Relaxed structures from a DFT study of the aqueous equilibrium [TiCl3(OH)(H2O)2] ⇌ [TiOCl3(H2O)2]⁻ + H⁺

They can include metastable forms and fragments. Learned potentials proposed many of the starting structures.

A dissolved species (3 Cl, 5 H, 3 O and 1 Ti atoms, singlet), relaxed in B3LYP-D4 in a continuum of water:
12
pbc="F F F"
Ti 0.676 -0.353 0.266
Cl 2.919 -0.07 0.48
Cl 0.076 0.873 2.166
Cl 0.71 -1.017 -1.978
O 0.463 1.624 -0.67
O 0.537 -1.969 0.98
O -1.507 -0.398 -0.046
H 0.208 1.683 -1.605
H -0.024 2.323 -0.202
H -0.201 -2.582 1.134
H -1.822 -0.37 -0.965
H -2.035 0.257 0.442

A dissolved species (3 Cl, 3 H, 2 O and 1 Ti atoms, singlet), relaxed in B3LYP-D4 in a continuum of water:
9
pbc="F F F"
Ti 0.311 -0.392 0.591
Cl 2.09 -0.89 -0.701
Cl 1.223 -1.141 2.531
Cl -1.434 -1.831 0.634
O -0.692 0.284 -1.23
O 0.186 1.316 1.049
H -0.447 1.988 0.74
H -0.957 -0.36 -1.908
H -0.281 1.027 -1.706

A dissolved species (3 Cl, 5 H, 3 O and 1 Ti atoms, singlet), relaxed in B3LYP-D4 in a continuum of water:
12
pbc="F F F"
Ti 0.629 -0.042 0.666
Cl 0.607 0.696 2.828
Cl -0.352 -2.15 1.166
Cl 2.78 -0.809 0.683
O -1.482 0.476 0.462
O 0.891 1.523 -0.167
O 0.376 -0.811 -1.362
H -2.122 -0.25 0.377
H -1.718 1.139 -0.207
H 0.445 1.975 -0.902
H 0.149 -0.167 -2.054
H -0.205 -1.579 -1.491

A dissolved species (3 Cl, 3 H, 2 O and 1 Ti atoms, singlet), relaxed in B3LYP-D4 in a continuum of water:
9
pbc="F F F"
Ti -0.577 -0.197 0.521
Cl -2.189 0.643 -0.827
Cl -1.899 -0.354 2.354
Cl 0.127 -2.35 0.601
O 0.565 -0.209 -1.341
O 0.567 0.997 1.155
H 1.324 1.386 0.682
H 1.481 -0.534 -1.294
H 0.6 0.618 -1.852

A dissolved species with 12 outer waters (3 Cl, 29 H, 15 O and 1 Ti atoms, singlet), relaxed in B3LYP-D4 in a continuum of water:
48
pbc="F F F"
Ti 0.822 -1.574 0.286
Cl 3.072 -1.94 0.849
Cl 0.369 -0.691 2.512
Cl 1.33 -1.94 -2.017
O 1.157 0.487 -0.099
O 0.154 -3.14 0.667
O -1.057 -1.031 -0.282
H 1.42 0.816 -0.995
H 0.568 1.173 0.316
H -0.791 -3.472 0.901
H -1.764 -1.686 -0.521
H -1.351 -0.135 -0.601
O -0.495 2.292 1.047
H 0.1 3.002 1.411
H -0.821 1.814 1.826
O -2.921 -1.374 2.366
H -3.357 -0.94 1.598
H -2.014 -1.017 2.374
O 2.731 1.704 2.772
H 2.122 0.97 2.572
H 3.429 1.675 2.072
O -2.098 1.33 -0.922
H -1.58 1.903 -0.311
H -2.002 1.709 -1.809
O 4.745 1.855 0.912
H 4.629 1.305 0.097
H 4.777 2.77 0.593
O -3.107 -2.548 -1.157
H -2.771 -2.403 -2.072
H -3.699 -1.797 -0.935
O 1.298 3.949 2.18
H 1.817 4.479 1.556
H 1.879 3.179 2.417
O -4.162 -0.269 0.065
H -5.036 0.145 0.127
H -3.562 0.421 -0.296
O -2.27 -3.794 1.191
H -2.645 -3.599 0.306
H -2.545 -3 1.717
O -1.66 -2.147 -3.471
H -1.832 -1.313 -3.935
H -0.788 -2.018 -3.049
O 2.092 1.349 -2.48
H 1.729 0.91 -3.266
H 2.074 2.299 -2.678
O 4.386 0.222 -1.274
H 3.63 0.607 -1.767
H 4.001 -0.533 -0.792

A dissolved species with 12 outer waters (3 Cl, 29 H, 15 O and 1 Ti atoms, singlet), relaxed in B3LYP-D4 in a continuum of water:
48
pbc="F F F"
Ti 1.221 0.272 -0.172
Cl 3.47 0.566 -0.578
Cl 1.463 1.18 2.014
Cl 0.746 -0.2 -2.449
O 0.77 2.284 -0.82
O 1.213 -1.436 0.303
O -0.856 0.323 0.234
H -0.095 2.336 -1.337
H 0.677 2.998 -0.128
H 0.445 -2.095 0.365
H -1.509 0.117 -0.491
H -1.22 1.133 0.683
O -1.549 -2.567 -2.208
H -1.328 -2.848 -1.289
H -0.727 -2.147 -2.519
O 2.16 3.248 -3.071
H 1.794 2.93 -2.216
H 2.429 4.164 -2.903
O 3.183 -2.559 1.926
H 2.518 -2.115 1.354
H 3.458 -1.878 2.559
O -0.181 3.088 -4.536
H -0.087 2.362 -5.171
H 0.701 3.157 -4.093
O -1.885 2.45 1.542
H -2.822 2.64 1.382
H -1.822 2.105 2.468
O -2.644 -0.119 -1.707
H -3.549 -0.173 -1.366
H -2.388 -1.045 -1.955
O -1.489 2.473 -2.186
H -1.138 2.621 -3.097
H -1.9 1.586 -2.19
O -1.213 1.328 3.932
H -1.672 0.499 4.139
H -0.365 1.05 3.536
O -0.774 -3.118 0.401
H -1.425 -2.855 1.07
H -0.45 -4.025 0.672
O 1.978 -4.73 3.072
H 2.414 -3.918 2.708
H 1.505 -4.429 3.862
O 0.252 -5.481 1.102
H -0.378 -6.125 1.459
H 0.86 -5.26 1.855
O 0.134 4.217 0.918
H 0.715 4.3 1.689
H -0.64 3.694 1.237

A dissolved species (3 Cl, 2 H, 2 O and 1 Ti atoms, charge -1, singlet), relaxed in B3LYP-D4 in a continuum of water:
8
pbc="F F F"
Ti 0.676 -0.219 0.233
Cl 1.879 -1.953 1.25
Cl -0.389 0.399 2.262
Cl 0.422 -1.418 -1.8
O 1.805 0.924 -0.056
O -1.086 0.798 -0.571
H -1.51 0.426 -1.363
H -1.796 1.043 0.045

A dissolved species (3 Cl, 4 H, 3 O and 1 Ti atoms, charge -1, singlet), relaxed in B3LYP-D4 in a continuum of water:
11
pbc="F F F"
Ti 0.69 0.575 -0.497
Cl 1.624 0.459 1.712
Cl 2.267 -0.871 -1.481
Cl -1.022 0.195 -2.143
O 1.242 2.039 -0.977
O -0.386 -1.591 0.372
O -1.062 1.328 0.655
H -0.671 -2.121 -0.389
H 0.279 -2.137 0.82
H -1.038 1.108 1.601
H -1.922 1.015 0.326

A dissolved species (3 Cl, 1 O and 1 Ti atoms, charge -1, singlet), relaxed in B3LYP-D4 in a continuum of water:
5
pbc="F F F"
Ti 0.081 0.005 0.088
Cl -1.08 1.97 0.041
Cl -1.348 -1.732 0.479
Cl 1.163 -0.309 -1.899
O 1.185 0.066 1.291

A dissolved species (3 Cl, 4 H, 3 O and 1 Ti atoms, charge -1, singlet), relaxed in B3LYP-D4 in a continuum of water:
11
pbc="F F F"
Ti -0.191 -0.914 0.6
Cl 2.151 -0.513 0.955
Cl 0.08 -3.009 -0.433
Cl -2.335 -0.438 -0.377
O -0.646 -1.36 2.108
O 0.489 0.088 -1.662
O -0.277 1.29 1.01
H 0.574 1.751 0.924
H -0.209 0.668 -2.004
H -0.906 1.779 0.453
H 1.269 0.658 -1.575

A dissolved species (3 Cl, 2 H, 2 O and 1 Ti atoms, charge -1, singlet), relaxed in B3LYP-D4 in a continuum of water:
8
pbc="F F F"
Ti 0.236 0.117 0.259
Cl 1.162 -0.983 2.128
Cl 1.388 2.051 0.776
Cl -0.714 1.223 -1.676
O 0.964 -1.098 -0.885
O -1.457 -0.101 0.887
H 0.66 -1.185 -1.803
H -2.238 -0.024 0.315

A dissolved species (3 Cl, 2 H, 2 O and 1 Ti atoms, charge -1, singlet), relaxed in B3LYP-D4 in a continuum of water:
8
pbc="F F F"
Ti -0.052 -0.126 -0.214
Cl 2.118 -1.101 -0.171
Cl -2.22 0.852 -0.258
Cl -0.528 -1.267 -2.166
O -0.414 -0.864 1.416
O 0.696 1.539 -0.257
H 0.147 2.34 -0.255
H 0.252 -1.373 1.906

A dissolved species with 12 outer waters (3 Cl, 28 H, 15 O and 1 Ti atoms, charge -1, singlet), relaxed in B3LYP-D4 in a continuum of water:
47
pbc="F F F"
Ti 0.644 0.741 1.436
Cl 2.066 -0.45 2.945
Cl 2.389 0.831 -0.249
Cl -1.072 1.299 -0.26
O 0.783 2.239 2.064
O 0.202 -1.61 0.43
O -0.986 0.027 2.559
H -0.531 -1.684 -0.228
H 0.997 -1.906 -0.065
H -0.829 -0.693 3.239
H -1.792 -0.272 2.054
O -2.534 3.941 1.138
H -2.133 3.118 0.806
H -2.2 4.631 0.521
O -0.745 -2.004 4.259
H -0.46 -2.689 3.603
H 0.019 -1.89 4.845
O -3.142 -0.819 1.184
H -3.055 -1.771 1.018
H -2.981 -0.407 0.318
O 0.788 -2.272 -3.005
H 0.832 -1.297 -3.115
H 1.416 -2.453 -2.276
O 0.065 -3.633 2.214
H 0.021 -2.912 1.53
H -0.525 -4.334 1.9
O -1.582 -2.151 -1.59
H -2.066 -1.385 -1.932
H -0.801 -2.248 -2.19
O 2.848 -3.432 1.78
H 2.838 -2.542 2.182
H 1.928 -3.739 1.932
O 2.61 -2.43 -0.788
H 2.797 -2.871 0.078
H 2.945 -1.522 -0.686
O -1.459 5.808 -0.656
H -2.05 5.967 -1.408
H -0.754 5.205 -1.005
O 0.474 4.018 -1.35
H 0.661 3.793 -2.292
H 0.105 3.196 -0.977
O 1.053 3.169 -3.928
H 0.935 2.214 -3.712
H 0.367 3.365 -4.583
O 0.734 0.559 -2.972
H -0.148 0.646 -2.571
H 1.329 0.649 -2.197

A dissolved species with 12 outer waters (3 Cl, 28 H, 15 O and 1 Ti atoms, charge -1, singlet), relaxed in B3LYP-D4 in a continuum of water:
47
pbc="F F F"
Ti 0.872 -0.524 -0.886
Cl 2.381 -1.454 0.8
Cl 2.123 -1.618 -2.602
Cl -1.034 -0.241 -2.338
O 1.518 0.991 -0.943
O -0.208 -2.877 -0.552
O -0.457 -0.085 0.678
H -0.732 -3.231 -1.312
H 0.512 -3.533 -0.416
H -0.053 0.355 1.494
H -1.008 -0.842 1.033
O 1.133 4.527 1.225
H 0.803 4.282 0.326
H 1.445 5.442 1.158
O 0.177 3.388 -1.068
H 0.697 2.551 -1.126
H 0.161 3.757 -1.963
O -3.877 1.531 -1.617
H -3.318 0.88 -2.071
H -3.279 1.871 -0.91
O 1.991 -4.517 -0.03
H 2.44 -3.688 0.227
H 2.439 -4.795 -0.844
O -0.341 -2.43 -4.601
H -0.736 -1.632 -4.199
H 0.561 -2.415 -4.229
O -1.611 -3.964 -2.659
H -1.41 -4.909 -2.738
H -1.17 -3.54 -3.433
O 2.642 2.171 1.414
H 2.251 3.071 1.378
H 2.361 1.758 0.571
O -0.986 3.364 2.677
H -1.469 3.032 1.887
H -0.266 3.906 2.287
O 0.544 1.073 2.816
H 1.384 1.425 2.428
H -0.033 1.872 2.903
O -1.988 2.293 0.276
H -1.583 1.407 0.389
H -1.32 2.767 -0.273
O 0.518 -1.683 3.496
H 0.445 -0.706 3.462
H 1.173 -1.862 2.796
O -1.606 -2.253 1.706
H -1.148 -2.701 0.955
H -0.937 -2.213 2.426

A dissolved species with 12 outer waters (3 Cl, 26 H, 14 O and 1 Ti atoms, charge -1, singlet), relaxed in B3LYP-D4 in a continuum of water:
44
pbc="F F F"
Ti 2.118 -0.62 0.646
Cl 2.997 -2.216 2.166
Cl 1.375 0.729 2.502
Cl 1.769 -2.337 -0.982
O 3.437 0.169 0.089
O 0.556 0.296 -0.307
H 0.494 0.342 -1.302
H -0.223 0.809 0.051
O -1.491 -2.348 -0.801
H -1.846 -1.81 -0.038
H -0.527 -2.192 -0.804
O 3.722 2.147 -1.904
H 2.822 2.528 -1.977
H 3.637 1.461 -1.21
O -1.654 1.58 0.382
H -1.524 2.432 0.879
H -2.068 1.828 -0.459
O 1.441 3.535 0.705
H 1.287 3.336 -0.246
H 1.574 2.666 1.127
O -2.118 -0.788 -2.982
H -2.908 -0.267 -2.771
H -1.973 -1.371 -2.195
O -0.926 -1.49 3.391
H -0.525 -2.367 3.163
H -0.21 -0.847 3.236
O -2.534 -0.922 1.233
H -1.992 -1.131 2.033
H -2.299 0.004 1.009
O 0.173 0.621 -2.902
H -0.695 0.145 -3.013
H 0.793 0.2 -3.517
O -1.074 3.861 1.707
H -0.148 3.878 1.353
H -1.502 4.652 1.347
O -1.266 -4.766 0.532
H -0.806 -5.39 -0.049
H -1.393 -3.953 -0.015
O 0.215 -3.886 2.687
H 1.075 -3.547 2.379
H -0.25 -4.218 1.881
O 1.05 3.098 -2.026
H 0.802 3.843 -2.592
H 0.613 2.305 -2.409

A dissolved species with 12 outer waters (3 Cl, 26 H, 14 O and 1 Ti atoms, charge -1, singlet), relaxed in B3LYP-D4 in a continuum of water:
44
pbc="F F F"
Ti 0.454 -2.282 -0.11
Cl 2.133 -3.964 -0.08
Cl -0.2 -2.859 2.077
Cl 0.118 -2.641 -2.407
O 1.323 -0.878 0.041
O -1.495 -1.523 -0.214
H -1.774 -1.003 -1.043
H -1.764 -0.947 0.555
O -2.129 0.291 1.653
H -2.513 0.056 2.511
H -1.223 0.647 1.835
O 0.457 1.147 1.749
H 0.445 1.938 1.186
H 0.773 0.43 1.151
O -6.164 1.382 -0.367
H -5.191 1.528 -0.312
H -6.53 1.901 0.365
O -3.405 1.706 -0.315
H -3.093 2.624 -0.317
H -2.976 1.28 0.466
O 4.116 1.756 -1.324
H 4.116 1.175 -0.523
H 4.358 2.635 -0.996
O 2.931 1.376 3.039
H 2.012 1.38 2.685
H 3.186 2.311 3.086
O 1.362 1.388 -1.619
H 1.3 0.575 -1.076
H 2.324 1.601 -1.62
O -0.343 1.024 -3.685
H 0.344 1.203 -2.991
H -0.585 1.896 -4.031
O 3.841 0.014 0.797
H 3.624 0.53 1.611
H 2.966 -0.323 0.498
O -2.373 -0.075 -2.186
H -1.66 0.336 -2.735
H -2.745 0.654 -1.64
O 4.594 -2.557 1.622
H 4.414 -1.623 1.368
H 3.875 -3.05 1.186
O -3.243 -3.771 -0.238
H -3.021 -4.287 0.551
H -2.638 -3.001 -0.203
